Relaxed crystal structures

TaNbO2I4 (P1), relaxed in r2SCAN+rVV10:
{"group": "P1", "cell": {"a": 7.936, "b": 3.871, "c": 7.5, "alpha": 89.76, "beta": 104.8, "gamma": 75.96}, "sites": [["Nb", "1a", 0.001, 0, 0.294], ["Ta", "1a", 0.999, 0.9823, 0.7072], ["O", "1a", 0.0015, 0.4808, 0.2885], ["O", "1a", 0.9985, 0.4817, 0.7133], ["I", "1a", 0.2539, 0.8516, 0.0677], ["I", "1a", 0.7465, 0.1047, 0.9322], ["I", "1a", 0.3091, 0.8251, 0.5891], ["I", "1a", 0.6908, 0.1345, 0.4172]]}

NbVO2Cl4 (P1), relaxed in r2SCAN:
{"group": "P1", "cell": {"a": 6.915, "b": 3.856, "c": 6.651, "alpha": 90.4, "beta": 104.64, "gamma": 73.66}, "sites": [["Nb", "1a", 0, 0, 0.281], ["V", "1a", -0.0004, 0.031, 0.7288], ["O", "1a", 0.0004, 0.4659, 0.2744], ["O", "1a", 0.9994, 0.4483, 0.7308], ["Cl", "1a", 0.2533, 0.8246, 0.0625], ["Cl", "1a", 0.747, 0.0779, 0.931], ["Cl", "1a", 0.2897, 0.8103, 0.5907], ["Cl", "1a", 0.7094, 0.1015, 0.4386]]}

InNbBr6 (P312), relaxed in r2SCAN+rVV10:
{"group": "P312", "cell": {"a": 6.946, "c": 6.043}, "sites": [["Nb", "1a", 0, 0, 0], ["In", "1c", "1/3", "2/3", 0], ["Br", "6l", 0.305, 0.3018, 0.241]]}

TlNbI6 (R3), relaxed in r2SCAN+rVV10:
{"group": "R3", "cell": {"a": 7.675, "c": 18.894}, "sites": [["Nb", "3a", 0, 0, 0], ["Tl", "3a", 0, 0, 0.315], ["I", "9b", 0.2896, 0.2984, 0.0846], ["I", "9b", 0.7338, 0.6856, 0.9138]]}

TlNbI3Br3 (R3), relaxed in r2SCAN+rVV10:
{"group": "R3", "cell": {"a": 7.606, "c": 17.853}, "sites": [["Nb", "3a", 0, 0, 0], ["Tl", "3a", 0, 0, 0.3226], ["Br", "9b", 0.264, 0.2788, 0.0817], ["I", "9b", 0.7302, 0.6827, 0.9092]]}

TlNbI2Br4 (P1), relaxed in r2SCAN+rVV10:
{"group": "P1", "cell": {"a": 7.269, "b": 7.573, "c": 7.154, "alpha": 66.11, "beta": 62, "gamma": 58.44}, "sites": [["Nb", "1a", 0, 0, 0], ["Tl", "1a", 0.2389, 0.3295, 0.3242], ["Br", "1a", 0.3288, 0.1074, 0.7944], ["Br", "1a", 0.7482, 0.3339, 0.1506], ["Br", "1a", 0.1302, 0.8074, 0.3266], ["I", "1a", 0.6523, 0.8547, 0.2314], ["I", "1a", 0.2668, 0.6364, 0.8315], ["Br", "1a", 0.8432, 0.1837, 0.6903]]}

TlNbI4Br2 (P1), relaxed in r2SCAN+rVV10:
{"group": "P1", "cell": {"a": 7.552, "b": 7.42, "c": 7.552, "alpha": 59.87, "beta": 62.18, "gamma": 59.89}, "sites": [["Nb", "1a", 0, 0, 0], ["Tl", "1a", 0.3089, 0.2852, 0.2973], ["I", "1a", 0.3659, 0.1085, 0.7836], ["I", "1a", 0.7742, 0.3812, 0.0999], ["I", "1a", 0.1255, 0.7724, 0.3693], ["Br", "1a", 0.6907, 0.8577, 0.2105], ["Br", "1a", 0.2092, 0.672, 0.8699], ["I", "1a", 0.8466, 0.2456, 0.6464]]}

TlNbI3Br3 (R3), relaxed in vdW-DF-cx:
{"group": "R3", "cell": {"a": 7.531, "c": 17.821}, "sites": [["Nb", "3a", 0, 0, 0], ["Tl", "3a", 0, 0, 0.3254], ["Br", "9b", 0.2713, 0.2772, 0.0818], ["I", "9b", 0.7263, 0.6818, 0.9089]]}

TlNbI3BrCl2 (P1), relaxed in vdW-DF-cx:
{"group": "P1", "cell": {"a": 7.305, "b": 7.271, "c": 7.207, "alpha": 63.15, "beta": 61.18, "gamma": 62.71}, "sites": [["Nb", "1a", 0, 0, 0], ["Tl", "1a", 0.3298, 0.3447, 0.3168], ["Br", "1a", 0.3592, 0.084, 0.7999], ["Cl", "1a", 0.8197, 0.3263, 0.0962], ["Cl", "1a", 0.0808, 0.8187, 0.331], ["I", "1a", 0.6257, 0.8699, 0.229], ["I", "1a", 0.2186, 0.6347, 0.8562], ["I", "1a", 0.8709, 0.2291, 0.631]]}

TlNbI3Br2Cl (P1), relaxed in vdW-DF-cx:
{"group": "P1", "cell": {"a": 7.284, "b": 7.29, "c": 7.362, "alpha": 60.99, "beta": 63.02, "gamma": 61.9}, "sites": [["Nb", "1a", 0, 0, 0], ["Tl", "1a", 0.3319, 0.3124, 0.3388], ["Cl", "1a", 0.325, 0.0919, 0.8211], ["Br", "1a", 0.8038, 0.3575, 0.0783], ["Br", "1a", 0.0921, 0.8008, 0.355], ["I", "1a", 0.6375, 0.8604, 0.2218], ["I", "1a", 0.2315, 0.6304, 0.8731], ["I", "1a", 0.8616, 0.2248, 0.6309]]}

TlNbI3Br2Cl (P1), relaxed in r2SCAN+rVV10:
{"group": "P1", "cell": {"a": 7.287, "b": 7.304, "c": 7.408, "alpha": 61.02, "beta": 63.92, "gamma": 62.34}, "sites": [["Nb", "1a", 0, 0, 0], ["Tl", "1a", 0.3335, 0.3057, 0.3415], ["Cl", "1a", 0.3179, 0.1003, 0.8234], ["Br", "1a", 0.8035, 0.3522, 0.0816], ["Br", "1a", 0.1003, 0.7971, 0.3501], ["I", "1a", 0.6419, 0.8575, 0.2181], ["I", "1a", 0.2326, 0.6327, 0.8741], ["I", "1a", 0.8595, 0.2244, 0.6323]]}

TlNbI3Br2Cl (Cc), relaxed in r2SCAN+rVV10:
{"group": "Cc", "cell": {"a": 10.449, "b": 9.887, "c": 10.924, "beta": 89.39}, "sites": [["Tl", "4a", 0, 0.5425, 0.25], ["Nb", "4a", 0.2358, 0.2587, 0.0017], ["I", "4a", -0.0031, 0.1696, 0.9318], ["Br", "4a", 0.4623, 0.3114, 0.0609], ["Cl", "4a", 0.1734, 0.4888, 0.0058], ["I", "4a", 0.302, 0.9845, 1.0093], ["I", "4a", 0.1632, 0.2389, 0.2453], ["Br", "4a", 0.2944, 0.2842, 0.778]]}

TlNbI3Br2Cl (P1), relaxed in r2SCAN+rVV10:
{"group": "P1", "cell": {"a": 7.448, "b": 7.265, "c": 7.497, "alpha": 59.48, "beta": 64.08, "gamma": 58.86}, "sites": [["Nb", "1a", 0, 0, 0], ["Tl", "1a", 0.3058, 0.2612, 0.3009], ["I", "1a", 0.3643, 0.1074, 0.7903], ["I", "1a", 0.7654, 0.3842, 0.1058], ["Br", "1a", 0.1384, 0.7647, 0.3371], ["Cl", "1a", 0.7151, 0.8639, 0.1864], ["Br", "1a", 0.2049, 0.6707, 0.8609], ["I", "1a", 0.8342, 0.2709, 0.6394]]}
